Relaxed structures: OsZr on amorphous HfO2

The learned potential PET-MAD made the oxide and the electrode by melting and quenching. DFT then relaxed the atoms toward forces of 0.1 eV/Å.

A periodic stack of oxide and electrode (Hf42O84Os33Zr32), relaxed in r2SCAN:
191
Lattice="10.5 0 0 0 10.5 0 0 0 25.6329" pbc="T T T"
O 3.569 4.137 0.043
O 8.675 3.557 0.093
Hf 6.688 3.069 0.288
O 1.927 6.103 0.414
O 4.538 6.431 0.627
O 1.42 8.775 0.619
Hf 5.603 0.067 0.713
Hf 6.281 7.413 0.879
O 7.208 9.337 0.935
O 4.36 8.962 0.972
O 5.09 2.016 1.127
O 10.027 5.587 1.053
Hf 10.39 3.59 1.265
O 2.615 1.363 1.401
O 7.608 6.054 1.483
Hf 0.166 10.206 1.642
Hf 0.722 7.048 1.781
O 9.705 8.37 1.848
O 5.741 4.266 1.889
Hf 3.795 4.869 1.966
O 10.47 1.761 2.184
O 7.438 2.514 2.403
O 1.606 3.98 2.442
O 2.587 7.712 2.629
O 5.347 0.133 2.726
O 6.233 7.83 2.813
Hf 3.536 9.629 2.985
O 9.005 10.435 3.046
Hf 7.408 4.776 3.094
O 1.557 10.29 3.147
Hf 2.09 1.954 3.257
Hf 5.618 2.116 3.304
O 9.289 3.946 3.292
Hf 8.182 8.554 3.29
O 3.833 3.251 3.391
O 0.742 6.334 3.643
O 4.416 5.933 3.657
Hf 9.019 1.729 3.905
O 7.776 6.453 4.183
O 3.531 0.903 4.344
O 6.162 3.935 4.498
Hf 0.514 4.51 4.475
O 4.074 8.593 4.533
O 0.568 2.463 4.59
Hf 2.597 6.992 4.585
O 7.072 1.398 4.69
O 9.584 8.182 4.691
Hf 5.756 7.387 4.815
O 6.941 9.036 4.904
O 2.351 4.971 5.136
Hf 4.399 4.521 5.399
O 9.335 0.756 5.789
O 9.834 5.104 5.946
O 1.603 8.052 5.876
O 4.19 6.582 6.018
Hf 0.06 9.352 6.096
Hf 8.721 6.845 6.181
Hf 7.244 0.082 6.311
O 3.613 2.931 6.315
O 6.756 6.34 6.426
Hf 3.539 0.952 6.57
O 1.616 0.18 6.663
O 8.532 8.914 6.798
O 5.26 10.418 6.759
Zr 9.983 1.566 7.836
Os 0.981 7.41 7.889
Zr 0.034 4.773 8.016
Zr 3.879 6.96 8.113
Os 5.997 2.314 8.208
Zr 6.668 5.072 8.275
Zr 3.593 3.828 8.407
Zr 1.897 9.788 8.645
Zr 8.512 8.845 8.846
Os 7.862 0.979 9.094
Zr 5.231 9.937 9.158
Os 3.473 1.488 9.415
Os 9.069 6.302 9.361
Os 1.158 2.67 9.56
Os 8.583 3.47 9.557
Os 6.309 7.404 9.648
Os 2.091 5.651 9.742
Os 10.243 10.288 10.185
Os 4.663 5.517 10.546
Zr 5.825 2.753 10.658
Zr 0.785 7.807 10.7
Os 3.579 8.134 10.653
Os 7.3 5.382 11.151
Zr 9.853 1.952 11.426
Zr 2.164 0.225 11.504
Zr 10.336 4.969 11.538
Zr 2.728 3.361 11.576
Os 8.659 7.713 11.573
Zr 7.474 10.376 11.566
Os 4.827 0.282 11.902
Zr 5.812 7.75 12.129
Os 2.773 6.104 12.425
Os 7.843 3.458 12.594
Os 10.332 9.748 12.84
Zr 5.175 4.732 13.313
Zr 3.252 8.706 13.434
Os 1.031 1.899 13.558
Os 6.105 2.091 13.63
Zr 0.572 7.219 13.83
Os 7.99 8.684 13.862
Os 9.808 3.704 14.038
Zr 8.097 6.05 13.954
Os 5.889 10.047 14.139
Zr 2.095 4.282 14.403
Zr 8.704 0.76 14.499
Zr 3.598 1.352 14.463
Os 5.8 7.521 14.934
Os 1.476 10.193 14.86
Os 3.685 6.402 15.12
Os 9.768 8.895 15.607
Zr 7.734 3.305 15.711
Os 4.761 3.568 15.776
Os 6.41 1.089 16.231
Os 0.115 1.811 16.241
Os 1.977 7.683 16.253
Os 0.312 4.282 16.38
Zr 3.988 9.498 16.475
Zr 7.287 8.87 16.678
Zr 5.97 5.59 16.812
Zr 10.128 6.79 17.019
Os 2.522 1.161 17.203
Zr 2.675 4.984 17.367
Zr 0.781 9.655 17.753
Zr 8.723 1.093 17.851
Zr 4.805 2.078 18.12
Hf 0.866 2.806 18.734
O 6.861 5.286 18.701
O 6.885 8.383 18.68
O 10.119 7.532 19.006
O 1.913 4.544 19.387
O 4.808 0.299 19.497
O 9.589 2.347 19.538
Hf 8.085 6.862 19.452
O 4.564 3.545 19.713
Hf 2.754 0.426 19.846
O 0.885 9.98 19.827
O 8.513 0.094 19.971
Hf 1.035 6.351 20.146
Hf 6.491 9.873 20.067
O 9.6 5.54 20.343
Hf 6.234 4.476 20.471
O 2.124 2.203 20.562
O 3.115 6.281 20.813
O 8.251 8.296 20.927
O 6.772 6.307 20.97
Hf 8.592 1.741 21.248
Hf 3.014 3.982 21.168
Hf 10.096 9.178 21.326
O 3.015 9.289 21.268
O 6.654 1.092 21.391
O 7.803 3.604 21.361
O 5.624 8.598 21.37
O 0.715 7.646 21.593
O 1.177 4.919 21.935
O 4.893 4.543 22.01
Hf 3.924 7.622 22.046
Hf 9.55 4.739 22.146
O 4.107 1.065 22.242
O 0.656 0.087 22.492
O 10.033 2.807 22.476
Hf 7.195 7.626 22.639
Hf 2.73 10.397 22.983
O 8.645 0.812 23.147
O 8.122 5.825 23.07
Hf 5.834 1.037 23.243
O 9.098 8.711 23.189
O 2.926 3.532 23.299
O 5.431 6.851 23.36
O 6.487 9.595 23.647
O 3.1 6.237 23.792
O 3.252 8.676 23.776
Hf 10.497 1.457 23.896
Hf 4.804 4.936 23.971
O 10.255 5.351 24.047
O 5.433 2.852 24.205
Hf 1.671 4.867 24.171
O 1.89 1.022 24.417
O 4.363 0.465 24.718
Hf 8.227 9.74 24.65
O 7.681 7.547 24.936
O 6.567 4.924 25.011
Hf 8.52 5.664 25.134
O 7.03 1.104 25.216
O 0.932 3.157 25.237
Hf 3.308 2.139 25.324
O 9.853 0.285 25.483
Hf 3.054 7.733 25.532

A periodic stack of oxide and electrode (Hf42O84Os33Zr32), relaxed in r2SCAN:
191
Lattice="10.5 0 0 0 10.5 0 0 0 25.6698" pbc="T T T"
Hf 1.031 3.852 0.03
O 6 4.266 0.097
O 2.874 1.314 0.152
O 9.533 7.852 0.219
O 4.673 9.525 0.151
Hf 1.107 0.282 0.337
O 7.365 9.3 0.263
O 9.576 1.007 0.567
Hf 4.577 5.628 0.625
O 3.118 7.165 0.74
Hf 8.029 3.735 0.801
O 8.246 5.691 0.77
Hf 0.961 7.507 1.066
O 5.626 1.656 1.231
Hf 7.679 7.607 1.312
Hf 3.744 2.689 1.416
O 5.668 7.208 1.558
O 10.003 3.464 1.705
O 2.286 9.365 1.783
O 1.909 3.392 1.917
Hf 4.202 8.699 2.05
O 0.904 0.751 2.337
O 4.427 4.57 2.322
O 0.395 6.011 2.541
Hf 9.544 1.437 2.62
O 7.74 2.906 2.638
O 0.113 8.455 2.601
O 7.832 0.393 2.98
O 5.086 10.168 3.002
O 8.236 8.247 3.075
Hf 6.122 1.585 3.23
O 4.119 2.228 3.342
Hf 0.832 4.201 3.453
O 7.799 5.804 3.749
Hf 1.373 9.636 3.678
O 3.388 8.317 3.897
Hf 9.816 7.078 4.014
O 9.979 2.722 4.248
Hf 4.022 4.205 4.309
O 2.386 5.492 4.261
O 9.97 0.032 4.425
O 6.084 3.329 4.475
Hf 8.205 3.935 4.548
O 2.097 3.141 4.695
Hf 7.939 9.697 4.674
O 2.735 0.175 4.752
O 6.231 8.525 4.891
O 10.076 5.18 4.974
O 0.974 7.935 4.96
O 6.296 0.554 5.065
O 4.764 5.971 5.129
Hf 4.589 9.753 5.089
Hf 6.663 6.584 5.251
Hf 2.741 7 5.594
O 8.589 7.814 5.594
O 7.983 2.288 5.736
Hf 2.723 1.791 5.985
O 4.197 3.334 6.229
O 7.369 4.886 6.159
Hf 9.756 1.443 6.258
O 4.009 8.386 6.445
Hf 5.997 2.282 6.459
O 4.437 0.763 6.641
O 1.138 0.868 6.796
O 8.56 10.335 6.763
Zr 0.414 4.88 7.053
Zr 8.246 8.196 7.761
Zr 7.746 4.714 8.188
Zr 3.79 4.091 8.278
Zr 4.74 7.597 8.268
Os 2.149 6.316 8.412
Os 9.773 3.052 8.691
Zr 4.4 0.444 8.817
Zr 7.99 0.798 8.837
Zr 1.409 1.655 8.81
Os 9.802 6.339 8.972
Os 6.188 2.787 9.054
Zr 0.779 8.732 9.268
Os 6.344 9.336 9.475
Os 6.941 6.58 9.761
Os 3.288 8.711 10.126
Zr 1.119 4.546 10.266
Os 8.832 8.611 10.391
Os 10.016 0.544 10.498
Os 3.623 2.757 10.536
Os 3.722 5.88 10.537
Os 5.645 1.29 11.031
Zr 5.87 4.652 11.228
Zr 8.876 2.903 11.535
Os 1.129 2.075 11.57
Zr 9.074 6.325 11.695
Zr 5.704 7.992 11.655
Os 7.795 0.15 11.784
Zr 3.097 0.065 12.001
Zr 2.104 7.152 12.232
Zr 10.433 9.401 12.602
Zr 2.953 3.819 12.881
Os 0.378 4.671 12.859
Os 5.67 10.216 13.205
Zr 6.122 2.525 13.423
Os 4.355 6.268 13.381
Os 8.045 8.617 13.573
Zr 0.964 1.545 14.117
Os 10.407 6.968 14.108
Zr 6.859 6.356 14.213
Os 4.118 8.557 14.185
Zr 8.36 0.925 14.384
Os 1.762 9.287 14.508
Zr 8.948 4.141 14.656
Os 4.687 4.203 14.942
Os 2.126 5.552 14.918
Zr 4.146 0.934 15.313
Os 9.726 9.484 15.595
Zr 6.619 9.186 15.77
Os 2.369 3.005 15.893
Os 6.563 2.232 16.096
Os 8.934 6.637 16.141
Os 9.914 2.361 16.279
Os 6.761 4.793 16.407
Os 0.54 4.665 16.613
Zr 4.318 6.5 16.555
Os 3.449 9.066 16.584
Zr 1.023 7.523 16.718
Zr 1.301 0.438 16.97
Zr 4.442 3.214 17.522
Os 6.795 7.141 17.526
Zr 8.235 0.884 17.754
Os 8.798 8.891 17.842
Zr 8.884 4.555 18.053
O 3.858 5.231 18.591
Zr 5.337 9.014 18.574
O 1.38 7.135 18.824
Hf 1.824 5.153 18.946
O 1.238 0.415 19.017
O 4.126 2.169 19.329
Hf 0.68 8.924 19.622
Hf 5.555 5.951 19.69
O 9.125 8.062 19.749
O 7.761 1.308 19.812
O 1.416 3.226 19.86
O 6.387 3.907 20.022
Hf 2.384 1.498 20.229
O 9.454 4.641 20.228
O 4.721 7.941 20.264
Hf 5.829 1.849 20.466
Hf 8.178 9.86 20.496
O 5.947 10.216 20.549
O 2.267 9.681 20.968
O 1.93 5.275 21.135
O 7.262 6.172 21.081
O 0.663 7.66 21.248
O 10.056 9.971 21.276
Hf 7.849 4.116 21.53
Hf 9.278 7.015 21.454
O 4.068 1.122 21.615
Hf 4.231 9.506 21.556
Hf 0.527 3.779 21.718
O 4.729 5.833 21.709
O 1.608 1.976 22.063
O 6.62 2.507 22.189
O 7.815 8.427 22.169
O 9.328 2.705 22.366
O 9.453 5.308 22.612
Hf 1.021 9.045 22.736
Hf 3.029 5.484 22.773
Hf 6.2 6.843 22.811
O 2.459 7.454 23.086
O 5.107 8.621 23.127
O 3.968 3.537 23.153
O 6.912 4.849 23.229
O 9.983 7.683 23.386
O 2.87 10.093 23.419
O 1.432 4.316 23.501
Hf 2.982 1.701 23.579
O 7.682 0.261 23.818
Hf 5.816 3.298 23.906
O 10.244 10.286 24.009
Hf 9.257 1.684 24.137
O 4.971 1.401 24.183
Hf 8.548 8.992 24.192
O 4.578 6.402 24.313
O 7.536 7.127 24.387
Hf 9.345 5.986 24.592
Hf 3.542 8.331 24.581
O 0.902 1.998 24.679
O 9.457 3.853 24.929
O 7.435 2.314 25.056
O 1.508 8.863 25.145
Hf 6.199 0.417 25.4
O 0.658 5.841 25.531
O 3.189 4.192 25.652

A periodic stack of oxide and electrode (Hf42O84Os33Zr32), relaxed in r2SCAN:
191
Lattice="10.5 0 0 0 10.5 0 0 0 25.8463" pbc="T T T"
Hf 7.944 4.732 0.041
Hf 8.595 8.63 0.136
Hf 3.075 9.079 0.084
Hf 10.436 0.873 0.189
Hf 5.552 1.723 0.246
Hf 5.575 6.851 0.438
O 1.863 0.21 0.605
O 1.127 5.019 1.031
O 9.725 7.202 1.079
O 1.718 7.891 1.112
O 4.394 0.279 1.161
O 6.881 8.655 1.246
O 4.884 3.261 1.284
O 9.841 9.699 1.403
O 6.966 1.131 1.544
O 3.697 5.754 1.503
O 8.983 4.159 1.647
O 6.823 5.56 1.638
O 4.361 8.285 1.58
O 2.434 2.895 1.727
O 10.187 1.88 1.891
Hf 0.547 3.73 2.419
Hf 2.685 0.798 2.504
Hf 5.864 9.873 2.525
Hf 0.194 8.148 2.663
Hf 3.975 4.066 2.807
Hf 8.292 1.81 3.02
Hf 3.669 7.212 3.128
O 1.574 9.758 3.188
Hf 7.953 5.048 3.305
O 9.379 6.551 3.558
O 4.194 0.088 3.744
O 6.973 3.19 3.708
O 4.836 5.655 3.733
O 1.706 7.057 3.656
O 2.082 4.444 3.782
O 7.244 0.223 3.851
O 5.359 8.393 3.922
O 1.73 1.709 4.01
O 9.542 3.676 3.963
O 4.244 2.75 4.237
O 9.53 1.082 4.539
O 9.921 8.94 4.528
O 7.287 5.975 5.036
Hf 0.809 10.485 5.059
Hf 1.825 5.947 5.397
O 3.625 7.345 5.362
Hf 8.908 7.303 5.441
Hf 4.447 9.412 5.495
Hf 5.764 2.348 5.561
Hf 2.519 2.944 5.557
Hf 5.175 5.855 5.764
Hf 8.133 0.049 5.881
Hf 9.848 2.803 5.924
O 0.911 4.17 5.99
O 7.527 8.627 6.044
O 2.547 9.781 6.024
O 5.856 0.316 6.085
O 7.754 2.14 6.093
O 3.425 4.848 6.069
O 0.203 6.725 6.217
O 1.05 1.633 6.297
O 6 4.127 6.449
O 4.007 2.26 6.699
O 5.702 6.719 7.507
Os 10.303 0.683 7.785
Zr 7.328 5.164 7.895
Zr 7.155 8.212 8.19
Zr 2.196 9.551 8.194
Os 5.891 0.112 8.255
Zr 7.79 2.188 8.296
Zr 10.261 6.364 8.279
Os 10.126 3.494 8.517
Zr 4.291 2.673 8.744
Os 10.043 8.921 8.754
Os 1.736 1.785 9.257
Zr 4.73 6.468 9.611
Os 8.265 10.451 9.557
Os 3.997 0.281 9.852
Os 1.779 7.269 9.92
Os 6.381 4.197 10.075
Zr 1.784 4.385 10.081
Os 8.901 4.566 10.322
Os 7.594 6.703 10.49
Zr 9.896 1.833 10.688
Os 6.215 9.088 10.761
Zr 6.209 1.522 11.009
Zr 0.706 9.654 10.994
Zr 3.61 8.876 11.6
Os 4.506 4.23 11.705
Zr 10.258 6.574 11.748
Zr 2.674 1.82 11.789
Os 2.963 6.357 11.976
Os 8.44 10.432 12.132
Os 5.516 6.921 12.244
Os 9.939 3.733 12.377
Os 7.988 8.046 12.565
Os 1.848 4.269 12.829
Zr 7.365 4.982 12.867
Os 0.261 1.11 13.383
Os 5.208 2.579 13.401
Os 10.306 8.988 13.37
Zr 5.771 10.086 13.422
Zr 7.984 2.026 13.816
Os 4.015 8.025 14.327
Zr 4.298 5.239 14.416
Zr 1.487 6.996 14.43
Os 9.213 6.7 14.541
Zr 2.331 10.117 14.459
Zr 10.309 4.339 14.861
Zr 6.645 7.405 14.901
Zr 2.495 2.803 15.007
Zr 8.718 9.878 15.226
Os 4.564 1.269 15.552
Os 6.064 3.45 15.629
Os 0.289 1.504 15.792
Os 2.333 5.22 16.375
Os 4.856 9.326 16.406
Zr 7.785 5.141 16.632
Os 8.746 2.635 16.666
Os 5.115 6.259 16.806
Os 0.809 9.735 16.974
Zr 9.95 7.488 17.084
Os 7.3 8.87 17.094
Zr 6.543 1.182 17.334
Zr 2.927 7.895 17.277
Zr 2.902 0.723 17.502
Zr 4.297 3.772 17.526
Zr 0.817 3.603 17.769
Zr 9.346 0.324 18.299
O 2.265 2.473 18.698
O 7.713 5.219 18.87
Hf 6.577 6.859 18.869
Hf 8.492 3.343 19.149
O 10.488 7.219 19.11
O 6.914 1.9 19.427
O 2.889 8.341 19.405
O 10.261 4.435 19.474
Hf 0.956 8.938 19.575
O 4.088 0.591 19.753
O 6.689 8.784 19.773
O 9.778 1.835 19.879
O 4.374 3.297 19.991
Hf 4.647 9.072 20.112
O 5.081 6.971 20.315
O 9.589 9.806 20.285
Hf 3.968 5.308 20.432
Hf 2.638 1.9 20.553
O 2.077 5.419 20.696
Hf 0.188 5.993 20.708
O 1.586 0.129 20.91
Hf 5.633 1.746 20.949
Hf 7.911 9.085 21.314
O 8.688 7.218 21.384
O 0.967 7.917 21.543
Hf 10.226 1.019 21.631
O 5.974 10.307 21.566
O 3.849 8.896 22.043
O 3.901 1.723 22.159
O 1.423 2.525 22.181
O 4.582 4.87 22.216
O 8.529 0.222 22.429
O 6.545 2.52 22.538
O 10.047 5.315 22.502
O 9.379 2.583 22.649
Hf 1.951 9.055 22.773
O 7.077 8.345 23.104
Hf 8.511 6.596 23.326
Hf 5.369 9.464 23.438
O 0.925 0.242 23.483
Hf 5.584 4.069 23.627
O 7.324 5.006 23.603
Hf 2.61 1.588 23.716
Hf 0.113 3.775 23.798
Hf 8.011 1.589 23.899
O 3.451 10.29 24.192
O 1.809 5.19 24.449
O 9.768 7.819 24.402
O 6.172 0.529 24.452
O 2.006 8.035 24.476
O 4.094 2.762 24.679
O 9.647 5.247 24.941
O 1.494 2.679 25.002
O 4.816 8.214 24.95
O 8.816 0.034 25.106
O 9.456 2.536 25.098
O 4.863 5.284 25.146
O 6.902 3.045 25.212
O 7.444 6.796 25.339
Hf 0.708 6.677 25.534
Hf 2.938 4.256 25.818
